Relaxed structures from a DFT study of the etch step (*O)Si(OH)3 + H2O(g) → *OH + Si(OH)4(g) (H2O breaking the last Si-O back bond; once the site has reacted with 2 H2O) on amorphous SiO2 with 4.1 OH per nm²

They can include metastable forms, forms that only their symmetry keeps from distorting, and reference structures, such as a clean host or a free molecule. Many lattices were held, and may come from another functional. Learned potentials proposed many of the starting structures, and made any amorphous part.

A slab (14 H, 59 O and 28 Si atoms), relaxed in r2SCAN+rVV10 with the first 34 atoms held:
101
Lattice="12.0481 0 0 -0.1842 12.0409 0 0 0 25" pbc="T T F"
H 6.495 8.504 6
H 1.397 2.37 6.221
H 5.891 4.253 6.189
H 11.44 11.547 6.235
O 0.269 11.591 6.618
O 0.771 2.226 6.933
O 8.161 3.645 7.092
H 10.633 4.226 7.212
Si 6.606 3.958 7.436
Si 6.571 8.685 7.449
Si 0.771 0.764 7.654
O 7.192 10.182 7.744
H 2.94 4.14 7.884
Si 9.444 3.98 8.027
O 5.941 2.668 8.148
O 7.549 7.546 8.092
O 5.076 8.57 8.086
O 2.237 0.405 8.21
O 6.488 5.182 8.481
O 9.145 0.083 8.704
O 11.695 0.874 8.784
O 9.067 5.368 8.81
O 3.884 10.753 8.875
O 9.703 2.679 8.951
Si 7.654 6.183 8.968
Si 7.948 10.878 9.001
Si 3.326 0.06 9.347
Si 10.2 1.178 9.301
Si 4.285 9.267 9.312
O 8.806 9.659 9.647
O 2.968 8.441 9.835
O 6.863 11.426 10.101
O 5.329 9.28 10.562
O 2.308 11.819 10.685
Si 2.939 4.27 9.353
O 2.976 5.867 9.495
Si 5.34 2.522 9.639
O 4.487 1.148 9.663
O 4.309 3.701 10.009
O 1.707 3.581 10.188
O 7.348 6.465 10.53
O 6.602 2.7 10.644
Si 2.869 7.023 10.592
O 10.251 1.028 10.904
Si 9.282 9.521 11.196
O 1.456 6.791 11.347
O 10.837 9.884 11.366
O 4.174 7.036 11.572
Si 1.281 3.245 11.734
Si 7.15 11.519 11.714
O 11.722 3.033 11.811
O 9.008 8.041 11.764
O 9.048 3.126 11.906
Si 4.989 8.415 11.922
Si 7.53 2.537 11.956
Si 7.686 7.127 11.962
Si 10.376 2.165 12.057
O 8.406 10.574 12.053
Si 2.054 0.276 12.152
O 7.72 0.966 12.178
O 2.057 1.903 12.245
O 0.36 11.792 12.312
O 6.438 8.027 12.501
O 1.685 4.527 12.668
Si 11.657 10.405 12.655
Si 1.209 6.083 12.789
O 5.973 11.136 12.762
O 4.004 9.242 12.892
O 0.646 9.224 13.027
O 7.954 6.012 13.091
H 6.376 3.992 13.235
O 6.754 3.106 13.281
O 11.73 6.159 13.331
O 2.801 11.615 13.276
O 10.384 1.44 13.493
O 2.04 7.043 13.828
O 10.672 10.808 13.875
Si 3.437 10.295 13.985
Si 1.295 8.433 14.296
Si 6.107 11.202 14.41
H 6.427 1.439 14.468
Si 10.628 0.24 14.557
Si 8.228 6.236 14.707
H 7.96 4.032 14.818
O 6.724 0.643 14.932
Si 11.279 6.588 14.862
O 9.71 6.886 14.864
O 2.362 9.484 14.911
O 4.639 10.781 14.939
O 7.197 10.152 14.988
H 7.195 8.183 15.242
H 8.061 10.552 15.205
O 0.084 7.943 15.26
H 8.546 0.592 15.423
O 11.95 0.675 15.391
O 8.119 4.782 15.4
O 7.149 7.222 15.374
O 9.33 0.023 15.506
O 11.591 5.4 15.914
H 0.094 0.212 16.209
H 0.399 5.369 16.343
